Relaxed structures from a DFT study of one K atom on free-standing graphene with a single C vacancy whose 3 rim atoms are replaced by N

They can include metastable forms and reference structures, such as a clean host or a free molecule. Learned potentials proposed many of the starting structures, and made any amorphous part.

A slab (C68KN3), relaxed in r2SCAN+rVV10:
72
Lattice="14.7285 0 0 -7.3642 12.7552 0 0 0 14" pbc="T T F"
C 7.363 0.001 5.833
C -2.457 5.671 5.827
C -0.001 5.68 5.819
C 2.455 5.671 5.838
C -1.23 6.381 5.807
C 1.227 6.381 5.812
C 3.682 6.377 5.846
C 11.044 6.377 5.835
C -3.682 7.793 5.83
C -1.228 7.795 5.792
C 1.226 7.795 5.796
C 3.68 7.793 5.837
C -2.454 8.501 5.807
C -0.001 8.504 5.787
C 2.452 8.501 5.811
C -2.447 9.916 5.817
C -0.001 9.92 5.791
C 2.445 9.915 5.818
C -1.226 10.629 5.805
C 1.223 10.629 5.805
C -1.226 12.047 5.828
C 1.224 12.047 5.825
C 4.912 -0.001 5.868
C 9.814 -0.001 5.861
C 4.896 1.415 5.899
C 7.363 1.418 5.858
C 9.83 1.415 5.889
C 3.648 2.107 5.945
C 6.128 2.125 5.878
C 8.598 2.125 5.872
C 11.079 2.107 5.931
C 3.673 3.534 5.903
C 6.134 3.542 5.886
C 8.592 3.542 5.879
C 11.054 3.534 5.889
C -1.226 3.561 5.89
C 1.225 3.561 5.897
C 4.904 4.246 5.884
C 9.822 4.246 5.873
C -2.457 4.256 5.862
C -0.001 4.267 5.864
C 2.454 4.256 5.874
C 7.363 4.252 5.882
C 4.909 5.669 5.869
C 7.363 5.671 5.886
C 9.817 5.669 5.859
C 6.138 6.385 5.884
C 8.588 6.385 5.879
C 6.14 7.807 5.902
C 8.587 7.807 5.9
C -4.908 8.501 5.87
C 4.905 8.501 5.873
C 7.363 8.542 5.945
C -4.894 9.914 5.898
C 4.892 9.913 5.896
C -3.67 10.622 5.866
C 3.668 10.622 5.863
C -3.669 12.036 5.897
C 3.666 12.036 5.889
C 2.413 1.394 6.026
C 12.314 1.393 6.01
C -1.177 2.146 6.005
C 1.175 2.147 6.014
C 7.363 9.968 6.025
C -6.095 10.664 6.021
C 6.092 10.664 6.013
C -4.919 12.701 6.021
C 4.917 12.701 6.005
N -0.001 1.516 6.125
N -6.053 11.998 6.144
N 6.051 11.998 6.123
K 14.71 0.009 8.213

A slab (C68N3, net moment 1 μB), relaxed in r2SCAN+rVV10:
71
Lattice="14.7285 0 0 -7.3642 12.7552 0 0 0 14" pbc="T T F"
C 9.834 1.41 6.935
C 12.322 1.389 6.877
N 0.006 1.499 6.851
C -1.163 2.138 6.888
C 1.168 2.142 6.941
C 8.601 2.121 6.948
C 11.088 2.101 6.916
C 11.059 3.533 6.935
C -1.221 3.559 6.939
C 9.827 4.245 6.948
C -2.452 4.255 6.945
C 6.093 10.672 6.942
C 3.671 12.032 6.94
N 6.069 11.999 6.852
C 4.93 12.693 6.888
C 2.453 12.751 6.945
C 7.362 0 6.956
C 2.408 1.393 6.995
C 4.894 1.412 6.975
C 7.364 1.416 6.957
C 3.642 2.104 6.983
C 6.127 2.122 6.967
C 3.669 3.535 6.976
C 6.133 3.541 6.968
C 8.595 3.541 6.952
C 1.222 3.562 6.968
C 4.901 4.246 6.973
C -0.001 4.268 6.956
C 2.452 4.257 6.981
C 7.364 4.251 6.963
C -2.456 5.671 6.956
C -0.001 5.682 6.965
C 2.454 5.672 6.981
C 4.908 5.669 6.976
C 7.364 5.672 6.968
C 9.819 5.669 6.957
C -3.684 6.378 6.957
C -1.229 6.382 6.962
C 1.226 6.382 6.976
C 3.681 6.378 6.981
C 6.137 6.387 6.974
C 8.589 6.387 6.967
C -3.683 7.795 6.957
C -1.229 7.796 6.962
C 1.224 7.796 6.974
C 3.679 7.793 6.981
C 6.137 7.809 6.977
C 8.588 7.81 6.976
C -4.909 8.506 6.964
C -2.455 8.503 6.959
C -0.003 8.504 6.966
C 2.45 8.502 6.976
C 4.903 8.502 6.982
C 7.363 8.548 6.984
C -4.897 9.92 6.978
C -2.448 9.916 6.963
C -0.003 9.92 6.962
C 2.442 9.914 6.966
C 4.889 9.915 6.969
C 7.362 9.973 6.997
C -3.673 10.624 6.976
C -1.227 10.629 6.958
C 1.222 10.628 6.962
C 3.667 10.621 6.957
C -6.102 10.677 7.04
C -3.676 12.035 6.978
C -1.228 12.046 6.956
C 1.224 12.046 6.956
C -4.934 12.7 7.039
C -2.457 12.752 6.963
N -6.071 12.008 7.149
